Relaxed surfaces of NiRuW2 (Pmmn)

Miller indices refer to the conventional cell with roughly a = 5.4 Å, b = 4.4 Å, c = 4.7 Å. A slab's termination, or an adsorbate's site, needn't be the most stable one. Unless it was free, the lattice is the bulk crystal's, which may come from another functional.

A (001) slab (6 Ni, 6 Ru and 12 W atoms), relaxed in r2SCAN:
24
Lattice="4.3792 0 0 0 5.4018 0 0 0 27.2268" pbc="T T F"
Ni 3.284 1.35 7.521
Ru 3.284 4.051 7.453
W 1.095 2.725 8.103
W 1.095 5.378 8.103
W 3.284 0.012 9.743
W 3.284 2.689 9.743
Ni 1.095 4.051 10.428
Ru 1.095 1.35 10.476
Ni 3.284 1.35 12.071
Ru 3.284 4.051 12.063
W 1.095 2.73 12.781
W 1.095 5.372 12.781
W 3.284 0.03 14.446
W 3.284 2.671 14.446
Ru 1.095 1.35 15.163
Ni 1.095 4.051 15.156
Ni 3.284 1.35 16.798
Ru 3.284 4.051 16.751
W 1.095 2.713 17.484
W 1.095 5.39 17.484
W 3.284 0.024 19.124
W 3.284 2.677 19.124
Ni 1.095 4.051 19.705
Ru 1.095 1.35 19.774

A (010) slab (6 Ni, 6 Ru and 12 W atoms), relaxed in r2SCAN:
24
Lattice="4.6953 0 0 0 5.4018 0 0 0 25.688" pbc="T T F"
Ru 3.148 1.35 7.406
Ni 3.166 4.051 7.395
W 0.807 2.716 7.494
W 0.807 5.387 7.494
W 3.857 0.029 9.528
W 3.857 2.672 9.528
Ni 1.528 1.35 9.572
Ru 1.542 4.051 9.551
Ru 3.143 1.35 11.739
Ni 3.16 4.051 11.735
W 0.831 2.727 11.779
W 0.831 5.376 11.779
W 3.864 0.026 13.909
W 3.864 2.675 13.909
Ru 1.553 4.051 13.949
Ni 1.536 1.35 13.953
Ru 3.153 1.35 16.137
Ni 3.167 4.051 16.116
W 0.838 2.73 16.16
W 0.838 5.373 16.16
W 3.888 0.015 18.194
W 3.888 2.686 18.194
Ni 1.529 1.35 18.293
Ru 1.547 4.051 18.282

A (101) slab (6 Ni, 6 Ru and 12 W atoms), relaxed in r2SCAN:
24
Lattice="4.3792 0 0 0 7.1572 0 0 0 24.8217" pbc="T T F"
Ni 1.095 7.071 7.534
W 3.284 5.789 7.916
W 1.095 2.457 8.358
Ru 3.284 1.041 8.567
Ru 1.095 5.059 9.106
W 3.284 3.616 9.483
W 1.095 0.534 10.01
Ni 3.284 6.175 10.325
Ni 1.095 3.048 10.911
W 3.284 1.555 11.291
W 1.095 5.57 11.797
Ru 3.284 4.127 12.103
Ru 1.095 1.036 12.718
W 3.284 6.751 13.024
W 1.095 3.609 13.531
Ni 3.284 2.116 13.911
Ni 1.095 6.145 14.496
W 3.284 4.629 14.812
W 1.095 1.548 15.339
Ru 3.284 0.105 15.715
Ru 1.095 4.123 16.254
W 3.284 2.706 16.464
W 1.095 6.532 16.906
Ni 3.284 5.25 17.288

A (201) slab (10 Ni, 10 Ru and 20 W atoms), relaxed in r2SCAN:
40
Lattice="4.3792 0 0 0 10.8334 0 0 0 24.982" pbc="T T F"
Ni 1.095 4.727 7.527
Ru 1.095 10.095 7.529
W 1.095 2.021 7.599
W 1.095 7.375 7.561
Ni 3.284 0.807 8.166
W 3.284 3.536 8.235
Ru 3.284 6.207 8.158
W 3.284 8.971 8.271
W 1.095 0.582 9.728
W 1.095 6.091 9.724
Ru 1.095 3.357 9.783
Ni 1.095 8.758 9.789
W 3.284 2.082 10.485
Ni 3.284 4.762 10.54
Ru 3.284 10.163 10.55
W 3.284 7.467 10.563
Ni 1.095 2.032 12.088
W 1.095 4.696 12.118
Ru 1.095 7.468 12.113
W 1.095 10.119 12.089
W 3.284 0.774 12.893
Ru 3.284 3.424 12.869
W 3.284 6.197 12.864
Ni 3.284 8.86 12.894
Ru 1.095 0.73 14.432
W 1.095 3.426 14.419
Ni 1.095 6.13 14.442
W 1.095 8.811 14.497
Ni 3.284 2.135 15.193
Ru 3.284 7.536 15.199
W 3.284 4.802 15.258
W 3.284 10.311 15.254
W 1.095 1.922 16.711
W 1.095 7.356 16.747
Ru 1.095 4.686 16.824
Ni 1.095 10.086 16.816
W 3.284 3.518 17.421
W 3.284 8.872 17.383
Ru 3.284 0.797 17.453
Ni 3.284 6.165 17.455
